Relaxed structures from a DFT study of interstitial Zn in GeSi3 (P-4m2)

They can include metastable forms and reference structures, such as a clean host or a free molecule. Learned potentials proposed many of the starting structures, and made any amorphous part.

A periodic cell (Ge12Si36Zn, charge +2), relaxed in r2SCAN:
49
Lattice="-3.8855 -7.7711 -5.4926 3.8855 -7.7711 5.4926 -7.7711 3.8855 5.4926" pbc="T T T"
Si -1.94 -9.715 -2.732
Si -5.909 -5.836 -2.682
Si -1.949 -5.825 -2.703
Si -1.965 -11.669 -1.421
Si -5.825 -7.795 -1.392
Si -1.942 -7.787 -1.397
Si -5.804 -3.866 -1.412
Si -1.941 -3.866 -1.397
Ge -3.892 -11.646 -0.002
Ge -0.041 -11.625 0.006
Ge -7.763 -7.773 0.007
Ge -3.883 -7.769 0.002
Ge -0.001 -7.755 0.003
Ge -7.737 -3.904 0.003
Ge -3.883 -3.892 0.012
Ge -0.004 -3.882 0.01
Ge -0.031 -0.015 0.008
Si -3.865 -9.711 1.386
Si 0.014 -9.688 1.403
Si -7.79 -5.843 1.407
Si -3.867 -5.838 1.394
Si -0.01 -5.822 1.401
Si 0.015 -1.953 1.419
Si -3.861 -1.948 1.392
Si -0.084 -13.587 1.468
Si -7.696 -1.942 1.471
Si -5.828 -9.717 2.698
Si -1.935 -9.717 2.729
Si -5.821 -5.77 2.702
Si 1.929 -5.825 2.738
Si -1.933 -1.946 2.747
Si 1.937 -9.707 2.76
Si -1.942 -5.827 2.752
Si -5.748 -1.952 2.802
Si -5.823 -11.719 4.019
Si -5.837 -7.72 4.027
Si -1.917 -7.784 4.057
Si 1.925 -7.753 4.07
Si -5.822 -3.895 4.113
Si -1.936 -3.888 4.079
Si -5.827 -0.009 4.112
Zn -5.826 -9.723 5.5
Ge -3.847 -7.756 5.488
Ge -0.004 -7.776 5.503
Ge -3.867 -3.878 5.492
Si -3.911 -5.814 6.894
Si -0.004 -5.821 6.87
Si -3.912 -1.943 6.89
Si -1.95 -5.901 8.194

A periodic cell (Ge12Si36Zn), relaxed in r2SCAN:
49
Lattice="-3.8855 -7.7711 -5.4926 3.8855 -7.7711 5.4926 -7.7711 3.8855 5.4926" pbc="T T T"
Zn -3.908 -7.771 -2.752
Si -1.947 -9.716 -2.739
Si -5.839 -5.822 -2.738
Si -1.937 -11.649 -1.408
Si -1.897 -7.762 -1.356
Si -5.828 -3.885 -1.4
Si -1.943 -3.896 -1.442
Si -5.919 -7.781 -1.348
Ge -3.875 -11.649 0.005
Ge -7.782 -3.884 -0.006
Ge -3.866 -3.893 -0.01
Ge -3.905 -7.772 0.068
Ge 0.042 -7.767 0.058
Si -0.007 -13.53 1.332
Si -0.002 -2.012 1.333
Si -3.882 -9.724 1.428
Si 0.003 -9.716 1.405
Si -7.782 -5.805 1.416
Si -3.884 -5.805 1.422
Si 0.005 -5.826 1.41
Si -3.885 -1.964 1.396
Si -7.766 -1.94 1.389
Si -5.828 -9.708 2.74
Si -5.825 -5.808 2.74
Si -1.949 -1.97 2.75
Si -9.704 -1.926 2.726
Si -5.822 -1.949 2.742
Si -1.933 -9.715 2.758
Si -1.934 -5.831 2.756
Si 1.929 -5.83 2.776
Si -5.82 -11.656 4.045
Si -5.787 -7.757 4.043
Si -1.923 -7.774 4.083
Si 1.915 -7.785 4.073
Si -5.83 -3.881 4.094
Si -1.94 -3.896 4.088
Si -5.8 -0.006 4.061
Ge -7.732 -7.696 5.43
Ge -7.756 -0.075 5.426
Ge -3.87 -7.773 5.483
Ge 0.004 -7.783 5.512
Ge -3.886 -3.887 5.502
Ge -3.95 -0.009 5.583
Si -3.884 -5.836 6.887
Si 0.004 -5.831 6.881
Si -3.907 -1.973 6.932
Si -5.821 -5.843 8.231
Si -1.935 -5.834 8.224
Ge -3.882 -3.883 10.923

A periodic cell (Ge12Si36Zn, charge +1, atomic moments summing to 0.4 μB), relaxed in r2SCAN:
49
Lattice="-3.8855 -7.7711 -5.4926 3.8855 -7.7711 5.4926 -7.7711 3.8855 5.4926" pbc="T T T"
Zn -3.908 -7.769 -2.743
Si -5.844 -5.817 -2.742
Si -1.952 -11.656 -1.411
Si -5.819 -3.879 -1.403
Si -1.958 -3.889 -1.431
Si -5.925 -7.776 -1.339
Si -1.875 -7.767 -1.347
Ge -3.879 -11.659 0.009
Ge -7.769 -3.885 -0.011
Ge -3.875 -3.883 0
Ge -3.897 -7.773 0.061
Si -0.005 -13.524 1.329
Si -0.001 -2.014 1.332
Si -3.882 -9.734 1.419
Si 0.005 -9.717 1.417
Si -7.77 -5.803 1.409
Si -3.882 -5.804 1.412
Si 0.003 -5.827 1.419
Si -7.76 -1.948 1.384
Si -3.89 -1.946 1.392
Si -5.826 -9.711 2.744
Si -9.708 -5.832 2.749
Si -5.823 -5.821 2.744
Si -5.825 -1.952 2.743
Si -9.7 -1.932 2.73
Si -1.938 -9.711 2.754
Si -1.94 -5.831 2.754
Si 1.94 -5.831 2.762
Si -1.955 -1.962 2.75
Si -5.809 -11.657 4.059
Si -5.794 -7.767 4.058
Si -1.937 -7.773 4.085
Si 1.914 -7.78 4.075
Si -5.813 -3.886 4.083
Si -1.933 -3.896 4.092
Si -5.817 -0.003 4.057
Ge -7.749 -7.691 5.428
Ge -7.769 -0.078 5.429
Ge -3.877 -7.773 5.492
Ge -0.004 -7.778 5.499
Ge -3.878 -3.889 5.496
Ge -7.701 -3.885 5.55
Ge -3.971 -0.007 5.577
Si -3.881 -5.834 6.884
Si -0.003 -5.839 6.882
Si -3.894 -1.974 6.919
Si -5.815 -5.834 8.232
Si -1.94 -5.828 8.227
Ge -3.884 -3.882 10.927

A periodic cell (Ge12Si36Zn, charge +2), relaxed in r2SCAN:
49
Lattice="-3.8855 -7.7711 -5.4926 3.8855 -7.7711 5.4926 -7.7711 3.8855 5.4926" pbc="T T T"
Si -5.825 -5.826 -2.751
Si -5.815 -7.765 -1.414
Si -1.962 -7.761 -1.417
Si -5.835 -3.889 -1.418
Si -1.966 -3.889 -1.424
Si -1.849 -11.666 -1.343
Ge -7.76 -7.764 -0.023
Ge -3.886 -7.755 -0.006
Ge -7.766 -3.873 -0.005
Ge -3.895 -3.88 -0.022
Ge -3.885 -11.66 0.05
Si -0.002 -5.861 1.348
Si -0.003 -1.844 1.307
Si 0.009 -13.577 1.416
Si -3.879 -9.681 1.39
Si 0.008 -9.689 1.419
Si -7.752 -5.829 1.365
Si -3.896 -5.808 1.371
Si -3.899 -1.953 1.372
Si -7.766 -1.936 1.382
Si -5.817 -9.713 2.737
Si -1.944 -9.717 2.741
Si -1.972 -5.851 2.745
Si -9.688 -5.818 2.726
Si -5.828 -5.833 2.733
Si -9.695 -1.94 2.735
Si -5.829 -1.94 2.728
Si -1.964 -1.925 2.725
Zn 0.007 -3.827 2.769
Si -5.798 -11.654 4.061
Si -5.796 -7.769 4.064
Si -1.932 -7.788 4.092
Si 1.933 -7.778 4.08
Si -5.83 -3.882 4.051
Si -2.031 -3.897 4.137
Si -5.799 -0.003 4.059
Ge -7.754 -11.553 5.426
Ge -7.771 -3.927 5.442
Ge -7.766 0.032 5.427
Ge -3.874 -7.765 5.485
Ge 0.008 -7.776 5.491
Ge -7.673 -7.744 5.541
Ge -3.971 -3.877 5.549
Si 0.003 -5.856 6.897
Si -3.878 -5.842 6.894
Si -3.868 -1.911 6.882
Si -5.815 -5.825 8.235
Si -1.94 -5.827 8.233
Si -5.801 -1.953 8.238

A periodic cell (Ge12Si36Zn, charge +2), relaxed in r2SCAN:
49
Lattice="-3.8855 -7.7711 -5.4926 3.8855 -7.7711 5.4926 -7.7711 3.8855 5.4926" pbc="T T T"
Si -1.934 -9.789 -2.676
Si -5.841 -5.854 -2.749
Si -1.943 -5.771 -2.68
Si -5.721 -3.882 -1.484
Si -5.835 -7.77 -1.392
Si -1.941 -7.781 -1.358
Si -1.933 -3.82 -1.357
Si -1.95 -11.734 -1.349
Ge -7.661 -3.891 -0.077
Ge -3.909 -7.775 0.015
Ge -3.876 -3.892 0.033
Si -0.016 -13.584 1.399
Si -3.886 -9.718 1.399
Si -0.007 -9.711 1.395
Si -7.747 -5.856 1.401
Si -3.88 -5.84 1.406
Si -0.018 -5.832 1.402
Zn -9.7 -3.895 1.36
Si -0.017 -1.951 1.412
Si -7.749 -1.928 1.398
Si -3.882 -1.939 1.403
Si -5.827 -9.698 2.737
Si -1.945 -9.687 2.731
Si -5.814 -5.819 2.756
Si -1.948 -5.83 2.754
Si -5.815 -1.962 2.763
Si -1.956 -1.931 2.77
Si -5.823 -11.658 4.045
Si 1.839 -7.774 4.022
Si -5.829 -7.769 4.071
Si -1.952 -7.768 4.089
Si -5.812 -3.892 4.092
Si -1.942 -3.888 4.076
Si -5.82 -0.01 4.075
Ge 3.788 -7.766 5.414
Ge -7.747 -7.759 5.491
Ge -3.899 -7.762 5.481
Ge -0.029 -7.771 5.512
Ge -7.739 -3.882 5.496
Ge -3.873 -3.888 5.491
Ge -0.025 -3.881 5.503
Ge -7.739 -0.007 5.499
Ge -3.896 -0.02 5.492
Si -3.876 -5.828 6.883
Si -0.004 -5.822 6.888
Si -3.881 -1.957 6.889
Si -5.826 -5.834 8.209
Si -1.943 -5.849 8.235
Si -5.833 -1.941 8.208

A periodic cell (Ge12Si36Zn, charge +1, atomic moments summing to 0.4 μB), relaxed in r2SCAN:
49
Lattice="-3.8855 -7.7711 -5.4926 3.8855 -7.7711 5.4926 -7.7711 3.8855 5.4926" pbc="T T T"
Si -1.942 -9.71 -2.736
Si -5.902 -5.837 -2.686
Si -1.954 -5.828 -2.708
Si -1.963 -11.662 -1.42
Si -5.833 -7.792 -1.385
Si -1.942 -7.778 -1.394
Si -5.813 -3.868 -1.412
Si -1.936 -3.87 -1.401
Ge -0.035 -11.624 0.004
Ge -7.765 -7.773 0.024
Ge -3.885 -7.768 0.003
Ge -7.743 -3.907 0.008
Ge -3.876 -3.881 -0.002
Ge 0.004 -3.889 0.007
Ge -0.026 -0.036 0.001
Si -3.884 -9.712 1.388
Si 0.006 -9.692 1.408
Si -7.776 -5.836 1.414
Si -3.863 -5.823 1.382
Si -0.002 -5.828 1.398
Si 0.005 -1.962 1.414
Si -3.871 -1.945 1.399
Si -0.081 -13.599 1.454
Si -7.709 -1.942 1.463
Si -5.83 -9.711 2.724
Si -1.947 -9.712 2.734
Si -5.808 -5.753 2.705
Si -1.94 -5.826 2.745
Si 1.936 -5.826 2.744
Si -5.764 -1.941 2.802
Si -1.941 -1.945 2.754
Si -5.821 -11.724 4.024
Si -5.834 -7.705 4.03
Si -1.926 -7.775 4.065
Si 1.929 -7.766 4.069
Si -5.817 -3.883 4.105
Si -1.942 -3.89 4.083
Si -5.816 -0.004 4.109
Zn -5.833 -9.72 5.498
Ge 0.001 -7.78 5.492
Ge -3.855 -7.745 5.488
Ge -7.768 -3.875 5.495
Ge -3.871 -3.887 5.498
Ge -0.007 -3.882 5.494
Si -3.897 -5.822 6.887
Si -0.001 -5.833 6.87
Si -3.9 -1.948 6.896
Si -1.942 -5.907 8.195
Si -5.824 -5.826 8.242

A periodic cell (Ge24Si72Zn, charge +2), relaxed in r2SCAN:
97
Lattice="7.7711 0 -10.9852 3.8855 11.6566 -5.4926 7.7711 3.8855 10.9852" pbc="T T T"
Si 9.718 7.788 -12.378
Si 9.713 11.64 -12.375
Si 13.602 11.635 -12.376
Ge 11.663 7.776 -10.985
Ge 11.657 11.659 -10.981
Si 7.775 5.849 -9.565
Si 11.65 5.853 -9.559
Si 7.788 9.714 -9.595
Si 11.661 9.714 -9.581
Si 15.539 13.6 -9.578
Si 7.697 1.946 -9.525
Si 9.714 1.945 -8.194
Si 9.711 5.84 -8.229
Si 9.718 9.714 -8.239
Si 13.601 9.716 -8.239
Si 5.83 11.588 -6.953
Si 5.827 3.901 -6.885
Si 9.715 3.91 -6.884
Si 5.83 7.753 -6.885
Si 9.719 7.781 -6.888
Si 13.596 7.775 -6.9
Si 9.74 11.668 -6.916
Si 13.599 11.657 -6.901
Ge 7.77 3.885 -5.488
Ge 11.658 3.882 -5.486
Ge 7.776 7.769 -5.493
Ge 11.662 7.773 -5.494
Ge 7.812 11.619 -5.491
Ge 11.664 11.651 -5.491
Ge 15.537 11.659 -5.497
Ge 19.387 15.509 -5.496
Si 3.905 1.945 -4.099
Si 7.786 1.943 -4.092
Si 3.901 5.829 -4.104
Si 7.772 5.827 -4.089
Si 11.64 5.831 -4.099
Si 3.891 9.694 -4.072
Si 7.766 9.69 -4.068
Si 11.657 9.71 -4.092
Si 15.526 9.713 -4.105
Si 11.674 13.601 -4.107
Si 15.536 13.595 -4.094
Si 5.84 1.947 -2.76
Si 13.584 5.831 -2.762
Si 17.485 9.784 -2.797
Si 17.476 13.603 -2.753
Si 9.717 1.945 -2.741
Si 5.83 5.835 -2.747
Si 9.71 5.831 -2.744
Si 5.827 9.705 -2.736
Si 9.722 9.712 -2.747
Si 13.598 9.722 -2.749
Si 9.791 13.6 -2.693
Si 13.601 13.601 -2.747
Si 1.943 3.956 -1.453
Si 5.854 3.881 -1.423
Si 9.714 3.888 -1.408
Si 13.572 3.895 -1.426
Si 5.836 7.765 -1.393
Si 9.711 7.771 -1.405
Si 13.569 7.767 -1.427
Si 9.713 11.639 -1.391
Si 13.595 11.66 -1.407
Zn 1.947 1.937 0.008
Ge 3.926 3.926 0.004
Ge 7.778 3.896 0.003
Ge 11.65 3.881 0.002
Ge 7.777 7.775 0.004
Ge 11.648 7.775 0.002
Ge 15.498 7.807 -0.003
Ge 7.774 11.661 0.009
Ge 11.66 11.654 0
Ge 15.536 11.656 -0.01
Si 7.771 5.834 1.401
Si 11.635 5.827 1.39
Si 7.767 9.715 1.402
Si 11.649 9.714 1.401
Si 11.64 13.598 1.392
Si 3.961 1.945 1.461
Si 5.835 5.833 2.745
Si 9.706 5.831 2.748
Si 9.709 9.717 2.743
Si 13.589 9.711 2.74
Si 13.6 13.529 2.697
Si 9.711 13.595 2.748
Si 13.524 5.827 2.797
Si 5.827 3.905 4.101
Si 9.711 3.887 4.082
Si 9.708 7.774 4.081
Si 9.704 11.654 4.087
Ge 7.778 3.884 5.49
Ge 11.645 3.888 5.489
Ge 7.769 7.772 5.483
Ge 11.644 7.772 5.485
Ge 11.647 11.661 5.483
Si 7.746 5.83 6.882
Si 9.71 5.83 8.195

A periodic cell (Ge24Si72Zn), relaxed in r2SCAN:
97
Lattice="7.7711 0 -10.9852 3.8855 11.6566 -5.4926 7.7711 3.8855 10.9852" pbc="T T T"
Zn 11.646 11.663 -13.734
Si 9.706 7.765 -12.39
Si 9.638 11.658 -12.334
Si 13.659 11.652 -12.339
Ge 11.652 7.771 -10.989
Ge 11.651 11.659 -10.918
Si 7.771 2.018 -9.638
Si 7.767 5.845 -9.589
Si 11.648 5.83 -9.583
Si 7.758 9.7 -9.568
Si 11.649 9.694 -9.558
Si 15.541 13.612 -9.563
Si 9.727 1.966 -8.235
Si 9.705 5.834 -8.244
Si 9.701 9.71 -8.231
Si 13.596 9.707 -8.229
Si 5.816 3.892 -6.896
Si 9.71 3.9 -6.892
Si 5.835 7.757 -6.915
Si 9.702 7.77 -6.894
Si 13.594 7.766 -6.891
Si 5.84 11.657 -6.92
Si 9.702 11.656 -6.895
Si 13.59 11.656 -6.898
Ge 3.883 3.877 -5.49
Ge 7.761 3.88 -5.495
Ge 11.645 3.886 -5.487
Ge 7.762 7.762 -5.494
Ge 11.647 7.772 -5.494
Ge 15.533 11.649 -5.498
Ge 7.762 11.657 -5.487
Ge 11.645 11.661 -5.499
Si 3.872 1.956 -4.071
Si 7.762 1.96 -4.058
Si 3.881 5.814 -4.095
Si 7.765 5.821 -4.09
Si 11.643 5.831 -4.091
Si 3.881 9.645 -4.14
Si 7.779 9.704 -4.095
Si 11.644 9.721 -4.099
Si 15.537 9.713 -4.091
Si 11.651 13.598 -4.089
Si 15.521 13.587 -4.094
Si 5.821 5.822 -2.753
Si 13.588 5.836 -2.757
Si 13.586 9.725 -2.76
Si 17.455 13.582 -2.75
Si 5.813 1.947 -2.732
Si 9.712 1.95 -2.733
Si 9.706 5.827 -2.742
Si 5.846 9.69 -2.749
Si 9.711 9.715 -2.743
Si 13.589 13.602 -2.74
Si 1.951 3.899 -1.421
Si 5.819 3.891 -1.398
Si 9.715 3.89 -1.39
Si 13.58 3.891 -1.426
Si 5.828 7.757 -1.404
Si 9.705 7.771 -1.403
Si 13.576 7.785 -1.43
Si 9.726 11.657 -1.403
Si 13.601 11.658 -1.404
Ge 15.533 7.842 -0.065
Ge 3.877 3.891 0.001
Ge 7.765 3.885 0.004
Ge 11.66 3.887 0.01
Ge 7.763 7.765 0.002
Ge 11.651 7.776 -0.007
Ge 11.662 11.655 0
Ge 15.541 11.666 -0.003
Ge 7.829 11.654 0.057
Si 3.887 1.949 1.402
Si 7.764 5.825 1.408
Si 11.638 5.838 1.402
Si 7.769 9.691 1.418
Si 11.65 9.711 1.4
Si 11.651 13.597 1.401
Si 5.824 1.942 2.749
Si 5.819 5.828 2.747
Si 13.576 5.847 2.741
Si 9.709 9.7 2.747
Si 13.598 9.706 2.733
Si 9.713 13.599 2.747
Si 13.591 13.59 2.746
Si 9.703 5.827 2.755
Si 5.81 3.885 4.09
Si 9.685 3.886 4.093
Si 9.713 7.766 4.098
Si 9.691 11.646 4.07
Ge 11.65 11.592 5.433
Ge 7.749 3.885 5.494
Ge 7.766 7.77 5.494
Ge 11.583 3.886 5.55
Si 7.764 5.828 6.894
Si 9.703 5.839 8.241
Si 9.715 9.72 8.228
Ge 7.767 3.889 10.925

A periodic cell (Ge24Si72Zn, charge +1, atomic moments summing to 0.4 μB), relaxed in r2SCAN:
97
Lattice="7.7711 0 -10.9852 3.8855 11.6566 -5.4926 7.7711 3.8855 10.9852" pbc="T T T"
Zn 11.649 11.662 -13.726
Si 9.713 7.764 -12.382
Si 9.629 11.659 -12.328
Si 13.675 11.655 -12.331
Ge 11.653 7.764 -10.982
Ge 11.653 11.658 -10.924
Si 7.772 2.026 -9.639
Si 7.768 5.847 -9.58
Si 11.655 5.825 -9.576
Si 7.763 9.696 -9.567
Si 11.652 9.689 -9.564
Si 15.539 13.617 -9.566
Si 9.732 1.97 -8.234
Si 9.711 5.834 -8.24
Si 9.706 9.713 -8.23
Si 13.597 9.713 -8.229
Si 5.824 3.896 -6.888
Si 9.709 3.903 -6.883
Si 5.841 7.764 -6.91
Si 9.71 7.771 -6.892
Si 13.594 7.769 -6.893
Si 5.846 11.659 -6.909
Si 9.715 11.657 -6.895
Si 13.594 11.657 -6.892
Ge 7.764 3.889 -5.489
Ge 11.654 3.888 -5.491
Ge 7.768 7.766 -5.49
Ge 11.652 7.772 -5.492
Ge 7.774 11.657 -5.493
Ge 11.653 11.66 -5.492
Ge 15.536 11.65 -5.491
Si 3.876 1.961 -4.072
Si 7.765 1.966 -4.067
Si 3.882 5.812 -4.086
Si 7.769 5.828 -4.085
Si 11.647 5.83 -4.092
Si 3.884 9.637 -4.144
Si 7.782 9.714 -4.098
Si 11.648 9.717 -4.097
Si 15.534 9.71 -4.091
Si 11.652 13.599 -4.091
Si 15.521 13.598 -4.099
Si 13.592 5.833 -2.757
Si 13.588 9.722 -2.756
Si 17.48 9.72 -2.756
Si 5.819 1.946 -2.735
Si 9.711 1.944 -2.735
Si 5.825 5.825 -2.748
Si 9.711 5.829 -2.743
Si 5.85 9.689 -2.746
Si 9.714 9.711 -2.743
Si 13.59 13.599 -2.743
Si 17.455 13.581 -2.75
Si 1.955 3.895 -1.418
Si 5.823 3.889 -1.397
Si 9.704 3.889 -1.4
Si 13.573 3.89 -1.419
Si 5.824 7.756 -1.394
Si 9.71 7.77 -1.403
Si 13.574 7.779 -1.426
Si 9.728 11.658 -1.412
Si 13.595 11.657 -1.405
Ge 15.534 7.851 -0.064
Ge 3.881 3.889 0.003
Ge 7.765 3.887 0.005
Ge 11.648 3.887 0.001
Ge 7.77 7.767 -0.002
Ge 11.652 7.774 -0.001
Ge 11.658 11.655 0.001
Ge 15.536 11.663 -0.007
Ge 7.845 11.654 0.061
Si 3.892 1.942 1.397
Si 7.765 5.828 1.404
Si 11.637 5.829 1.395
Si 7.767 9.69 1.417
Si 11.65 9.713 1.401
Si 11.652 13.599 1.398
Si 5.827 1.948 2.749
Si 5.826 5.83 2.749
Si 13.574 5.851 2.743
Si 9.711 9.705 2.747
Si 13.594 9.71 2.737
Si 9.715 13.601 2.745
Si 13.589 13.596 2.746
Si 9.704 5.832 2.75
Si 5.819 3.888 4.09
Si 9.687 3.887 4.083
Si 9.707 7.77 4.094
Si 9.689 11.652 4.073
Ge 11.651 11.583 5.433
Ge 7.757 3.886 5.494
Ge 7.764 7.77 5.492
Ge 11.649 7.767 5.49
Ge 11.572 3.887 5.554
Si 7.764 5.829 6.891
Si 9.701 5.835 8.239
Ge 7.765 3.888 10.932

A periodic cell (Ge12Si36Zn, charge +2), relaxed in r2SCAN:
49
Lattice="-3.8855 -7.7711 -5.4926 3.8855 -7.7711 5.4926 -7.7711 3.8855 5.4926" pbc="T T T"
Si -1.978 -9.711 -2.761
Si -5.877 -5.877 -2.75
Si -1.969 -5.725 -2.768
Si -5.94 -7.836 -1.452
Si -1.971 -7.701 -1.52
Si -1.983 -11.627 -1.374
Si -5.881 -3.984 -1.366
Si -1.976 -3.854 -1.356
Ge -0.027 -11.677 0.029
Ge -4.035 -7.742 -0.03
Ge -7.824 -3.9 0.027
Ge -3.933 -3.912 0.015
Ge -0.027 -3.883 0.026
Ge -0.03 -0.003 0.036
Zn -1.982 -9.042 0.488
Si -0.041 -13.612 1.424
Si -7.803 -5.846 1.399
Si -3.927 -5.845 1.417
Si -0.035 -5.802 1.444
Si -7.792 -1.953 1.404
Si -3.94 -1.978 1.402
Si -0.048 -1.948 1.414
Si -4.051 -9.801 1.471
Si 0.08 -9.778 1.49
Si -5.871 -5.854 2.747
Si -1.996 -2.003 2.733
Si -5.956 -9.715 2.837
Si 1.993 -9.668 2.84
Si -1.99 -5.873 2.758
Si 1.911 -5.808 2.78
Si -5.866 -1.944 2.758
Si -1.991 -9.781 2.863
Si -5.873 -11.684 4.12
Si -5.861 -7.759 4.121
Si -1.989 -7.788 4.121
Si 1.913 -7.726 4.142
Si -5.806 -3.909 4.051
Si -1.998 -3.922 4.087
Si -5.876 -0.012 4.1
Ge -3.927 -7.78 5.523
Ge -0.044 -7.806 5.513
Ge -3.918 -3.904 5.52
Ge -0.067 -3.937 5.504
Ge -7.698 -3.828 5.495
Ge -3.944 -0.018 5.508
Si -0.053 -5.872 6.905
Si -3.902 -5.838 6.909
Si -3.943 -1.95 6.9
Si -1.976 -5.84 8.263

A periodic cell (Ge12Si36Zn), relaxed in r2SCAN:
49
Lattice="-3.8855 -7.7711 -5.4926 3.8855 -7.7711 5.4926 -7.7711 3.8855 5.4926" pbc="T T T"
Si -1.945 -9.704 -2.74
Si -5.888 -5.839 -2.692
Si -1.96 -5.831 -2.709
Si -1.958 -11.654 -1.423
Si -5.842 -7.79 -1.379
Si -1.942 -7.769 -1.39
Si -5.823 -3.87 -1.416
Si -1.929 -3.877 -1.4
Ge -0.03 -11.623 0.007
Ge -7.766 -7.768 0.043
Ge -3.886 -7.766 0.005
Ge -7.747 -3.912 0.012
Ge -3.873 -3.871 -0.015
Ge -0.018 -0.059 -0.004
Si -0.069 -13.61 1.439
Si -3.906 -9.713 1.389
Si -0.005 -9.695 1.415
Si -7.762 -5.827 1.425
Si -3.86 -5.81 1.37
Si 0.003 -5.833 1.395
Si -0.008 -1.97 1.413
Si -3.886 -1.94 1.403
Si -7.731 -1.939 1.451
Si -1.962 -9.705 2.739
Si -1.938 -5.823 2.74
Si 1.94 -5.828 2.749
Si -5.793 -5.739 2.711
Si -5.833 -9.709 2.75
Si -5.785 -1.932 2.802
Si -1.954 -1.945 2.761
Si -5.817 -11.737 4.024
Si -5.83 -7.693 4.036
Si -1.933 -7.764 4.07
Si 1.937 -7.782 4.066
Si -5.817 -3.873 4.097
Si -1.95 -3.89 4.09
Si -5.804 -0.003 4.107
Zn -5.835 -9.722 5.47
Ge 0.008 -7.78 5.481
Ge -3.859 -7.73 5.49
Ge -7.766 -3.881 5.497
Ge -3.88 -3.894 5.507
Ge -0.006 -3.885 5.493
Ge -7.756 -0.008 5.501
Si -3.884 -5.826 6.887
Si 0.009 -5.841 6.868
Si -3.891 -1.947 6.902
Si -1.929 -5.919 8.192
Si -5.818 -5.835 8.235

A periodic cell (Ge12Si36Zn), relaxed in r2SCAN:
49
Lattice="-3.8855 -7.7711 -5.4926 3.8855 -7.7711 5.4926 -7.7711 3.8855 5.4926" pbc="T T T"
Si -5.813 -5.862 -2.759
Si -1.946 -9.791 -2.673
Si -1.95 -5.763 -2.674
Si -5.708 -3.876 -1.531
Si -1.992 -11.754 -1.359
Si -5.811 -7.776 -1.389
Si -1.943 -7.778 -1.387
Si -1.956 -3.8 -1.352
Ge -7.616 -3.877 -0.089
Ge -0.011 -11.673 -0.011
Ge -3.872 -7.777 0.035
Ge -3.896 -3.874 0.032
Ge 0.003 -3.879 0.023
Si 0.005 -13.607 1.391
Si -3.891 -9.727 1.411
Si 0.006 -9.716 1.355
Si -7.771 -5.83 1.396
Si -3.893 -5.826 1.41
Si -0.015 -5.82 1.395
Zn -9.66 -3.894 1.371
Si -0.014 -1.966 1.422
Si -7.771 -1.924 1.404
Si -3.892 -1.934 1.416
Si -5.83 -9.714 2.744
Si -1.918 -9.676 2.701
Si 1.927 -9.72 2.724
Si -1.945 -5.822 2.749
Si 1.929 -5.839 2.73
Si -5.833 -5.824 2.754
Si -5.83 -1.934 2.755
Si -1.951 -1.946 2.769
Si 1.878 -7.784 4.009
Si -5.794 -11.66 4.058
Si -5.834 -7.772 4.083
Si -1.937 -7.768 4.076
Si -5.823 -3.881 4.07
Si -1.952 -3.889 4.096
Si -5.841 -0.001 4.091
Ge 3.815 -7.785 5.426
Ge -3.883 -7.761 5.493
Ge 0 -7.775 5.495
Ge -7.751 -3.877 5.485
Ge -3.896 -3.883 5.497
Ge -0.038 -3.904 5.536
Ge -3.886 -0.006 5.493
Si -3.889 -5.822 6.891
Si -0.006 -5.845 6.912
Si -3.889 -1.952 6.894
Si -1.944 -5.843 8.238

A periodic cell (Ge12Si36Zn, charge +2), relaxed in HSE06:
49
Lattice="-3.8855 -7.7711 -5.4926 3.8855 -7.7711 5.4926 -7.7711 3.8855 5.4926" pbc="T T T"
Si -1.941 -9.715 -2.734
Si -5.906 -5.836 -2.683
Si -1.945 -5.826 -2.695
Si -1.965 -11.667 -1.418
Si -5.828 -7.794 -1.387
Si -1.942 -7.79 -1.39
Si -5.805 -3.864 -1.409
Si -1.941 -3.863 -1.394
Ge -0.041 -11.623 0.005
Ge -7.766 -7.775 0.008
Ge -3.886 -7.767 0.003
Ge 0 -7.758 0.005
Ge -7.736 -3.91 0.003
Ge -3.882 -3.888 0.009
Ge -0.004 -3.887 0.01
Ge -0.035 -0.021 0.008
Si -3.863 -9.714 1.378
Si 0.01 -9.69 1.405
Si -7.788 -5.846 1.407
Si -3.864 -5.831 1.389
Si -0.009 -5.826 1.4
Si 0.012 -1.958 1.415
Si -3.859 -1.944 1.389
Si -0.082 -13.589 1.468
Si -7.691 -1.944 1.469
Si -5.827 -9.713 2.692
Si -1.939 -9.714 2.733
Si -5.819 -5.763 2.7
Si 1.932 -5.823 2.737
Si -1.934 -1.944 2.749
Si 1.938 -9.707 2.756
Si -1.942 -5.825 2.752
Si -5.747 -1.948 2.799
Si -5.825 -11.719 4.02
Si -5.837 -7.712 4.023
Si -1.92 -7.78 4.064
Si 1.926 -7.753 4.069
Si -5.823 -3.889 4.115
Si -1.939 -3.886 4.083
Si -5.828 -0.008 4.116
Zn -5.827 -9.72 5.504
Ge -3.85 -7.752 5.489
Ge 0 -7.777 5.497
Ge -3.87 -3.885 5.491
Ge -0.007 -3.884 5.49
Si -3.909 -5.815 6.895
Si -0.003 -5.828 6.87
Si -3.91 -1.948 6.884
Si -1.947 -5.9 8.198
